Relaxed structures: Cs2Ag2HfSe4

One point defect at a time was put into Cs2Ag2HfSe4: Cs vacancy; Hf vacancy. The perfect cell has 36 atoms. Its lattice was held, and the atoms relaxed.

A neutral Cs vacancy in Cs2Ag2HfSe4 (C222), 36-atom cell, relaxed in r2SCAN:
35
Lattice="3.1687 -7.2456 6.3177 3.1687 7.2456 6.3177 -12.6749 0 0" pbc="T T T"
Ag -0.017 0.024 0.029
Se -4.649 -1.544 1.422
Se -8.061 1.491 1.425
Se -10.972 -1.471 1.46
Se -1.785 1.453 1.453
Ag -9.495 0.027 3.159
Ag -3.221 -0.048 3.158
Cs -1.325 3.497 4.444
Cs -8.156 3.727 4.457
Cs 1.703 -3.682 4.721
Cs -4.87 -3.564 4.721
Se -8.017 -1.456 4.838
Se -1.715 -1.489 4.892
Se 1.733 1.438 4.931
Se -4.578 1.526 4.865
Hf -6.373 -7.222 6.327
Hf -9.465 -0.04 6.34
Ag -6.319 0.04 6.285
Hf -3.134 0.041 6.311
Ag -3.197 7.224 6.318
Hf -0.04 7.22 6.321
Ag 0.025 -0.044 6.383
Se -4.59 -1.422 7.743
Se 1.761 -1.528 7.769
Se -8.047 1.496 7.759
Se -1.683 1.514 7.763
Cs -1.594 -3.612 8.038
Cs -4.768 3.631 7.971
Cs 1.601 3.618 8.062
Ag -3.16 0.038 9.476
Ag 3.185 -0.012 9.479
Se -1.776 -1.49 11.205
Se 4.622 -1.469 11.219
Se -4.644 1.482 11.18
Se 1.7 1.475 11.195

A neutral Cs vacancy in Cs2Ag2HfSe4 (C222), 36-atom cell, relaxed in PBEsol:
35
Lattice="3.1067 -7.1031 6.1996 3.1067 7.1031 6.1996 -12.427 0 0" pbc="T T T"
Ag -0.013 0.013 0.014
Se -4.574 -1.532 1.421
Se -1.712 1.449 1.444
Se -7.88 1.486 1.425
Se -10.777 -1.469 1.453
Ag -9.304 0.015 3.102
Ag -3.145 -0.039 3.097
Cs -1.332 3.449 4.39
Cs -7.969 3.636 4.401
Cs 1.659 -3.601 4.638
Cs -4.764 -3.503 4.639
Se -7.84 -1.461 4.734
Se -4.52 1.515 4.748
Se -1.66 -1.483 4.777
Se 1.675 1.437 4.806
Hf -6.242 -7.081 6.208
Hf -9.287 -0.039 6.218
Ag -6.199 0.036 6.17
Hf -3.078 0.038 6.194
Ag -3.129 7.086 6.207
Hf -0.033 7.08 6.201
Ag 0.02 -0.032 6.253
Se 1.693 -1.515 7.647
Se -4.529 -1.424 7.621
Se -7.869 1.489 7.636
Se -1.634 1.508 7.642
Cs -4.676 3.557 7.818
Cs -1.56 -3.54 7.872
Cs 1.571 3.548 7.892
Ag -3.102 0.03 9.299
Ag 3.112 -0.004 9.301
Se -1.706 -1.485 10.972
Se 4.552 -1.465 10.974
Se -4.572 1.479 10.952
Se 1.644 1.474 10.966

A neutral Hf vacancy in Cs2Ag2HfSe4 (C222), 36-atom cell, spin-polarized, relaxed in r2SCAN:
{"group": "C2", "cell": {"a": 14.136, "b": 14.491, "c": 12.675, "beta": 116.64}, "sites": [["Ag", "2a", 0, 0.5054, 0], ["Ag", "2b", 0, 0.4886, 0.5], ["Ag", "4c", 0.0412, 0.0194, 0.7648], ["Ag", "4c", 0.2448, 0.0048, 0.0897], ["Ag", "4c", 0.2498, 0.4933, 0.3715], ["Cs", "4c", 0.1212, 0.2275, 0.1823], ["Cs", "4c", 0.1243, 0.7579, 0.9293], ["Cs", "4c", 0.1383, 0.7317, 0.4608], ["Cs", "4c", 0.1393, 0.2501, 0.6894], ["Hf", "2b", 0, 0.991, 0.5], ["Hf", "4c", 0.0017, 0.4942, 0.7518], ["Se", "4c", 0.0703, 0.9429, 0.0946], ["Se", "4c", 0.112, 0.0932, 0.4405], ["Se", "4c", 0.1122, 0.603, 0.1975], ["Se", "4c", 0.1131, 0.3887, 0.4164], ["Se", "4c", 0.1134, 0.8883, 0.6725], ["Se", "4c", 0.1136, 0.395, 0.9275], ["Se", "4c", 0.1208, 0.5891, 0.6948], ["Se", "4c", 0.1405, 0.1285, 0.9373]]}

A neutral Hf vacancy in Cs2Ag2HfSe4 (C222), 36-atom cell, spin-polarized, relaxed in PBEsol:
{"group": "C2", "cell": {"a": 13.869, "b": 14.206, "c": 12.427, "beta": 116.62}, "sites": [["Ag", "2a", 0, 0.4899, 0], ["Ag", "2b", 0, 0.5031, 0.5], ["Ag", "4c", 0.0247, 0.0101, 0.265], ["Ag", "4c", 0.2431, 0.0072, 0.598], ["Ag", "4c", 0.2486, 0.494, 0.8728], ["Cs", "4c", 0.1215, 0.2322, 0.6806], ["Cs", "4c", 0.1285, 0.7551, 0.4344], ["Cs", "4c", 0.1357, 0.7354, 0.9563], ["Cs", "4c", 0.1371, 0.2484, 0.1882], ["Hf", "2a", 0, 0.9926, 0], ["Hf", "4c", 0.0039, 0.4953, 0.2526], ["Se", "4c", 0.0671, 0.9381, 0.6011], ["Se", "4c", 0.113, 0.3875, 0.9177], ["Se", "4c", 0.1132, 0.6042, 0.6957], ["Se", "4c", 0.1149, 0.0951, 0.9388], ["Se", "4c", 0.1162, 0.8894, 0.176], ["Se", "4c", 0.1199, 0.3958, 0.432], ["Se", "4c", 0.123, 0.5929, 0.1925], ["Se", "4c", 0.1369, 0.1265, 0.4313]]}
